Relaxed surfaces of Ca2BeN2 (P21/c)

Miller indices refer to the conventional cell with roughly a = 6.7 Å, b = 5.3 Å, c = 9.9 Å, beta = 132.0°. A slab's termination, or an adsorbate's site, needn't be the most stable one. Unless it was free, the lattice is the bulk crystal's, which may come from another functional.

A (001) slab (8 Be, 16 Ca and 16 N atoms), relaxed in r2SCAN:
40
Lattice="5.2693 0 0 0 6.683 0 0 0 29.3332" pbc="T T F"
Ca 0.191 0.355 7.834
Ca 2.717 3.863 7.832
N 4.511 2.548 8.34
N 4.131 5.424 8.716
Be 5.085 4.112 8.766
Be 0.596 2.368 9.336
N 1.15 3.863 9.73
N 1.097 0.94 9.823
Ca 3.417 0.785 9.913
Ca 3.249 4.003 10.8
Ca 0.539 5.775 11.016
Ca 0.983 2.263 11.942
N 3.797 2.131 12.129
N 3.613 5.871 12.145
Be 3.104 0.736 12.548
Be 2.216 5.642 13.074
N 1.47 4.245 13.447
N 1.764 0.506 13.56
Ca 4.331 3.993 13.701
Ca 4.782 0.39 14.405
Ca 2.148 2.409 14.928
Ca 1.696 5.489 15.632
N 4.399 2.293 15.773
N 4.105 5.237 15.886
Be 4.85 3.84 16.259
Be 0.47 2.063 16.786
N 1.162 0.668 17.204
N 0.978 3.611 17.188
Ca 3.617 0.536 17.391
Ca 3.174 3.707 18.317
Ca 0.615 5.479 18.533
Ca 0.782 2.014 19.42
N 3.731 1.859 19.51
N 3.785 5.619 19.603
Be 3.231 0.431 19.998
N 1.496 4.058 20.618
Be 2.45 5.37 20.567
N 1.877 0.251 20.993
Ca 2.825 2.444 21.499
Ca 0.082 5.619 21.501
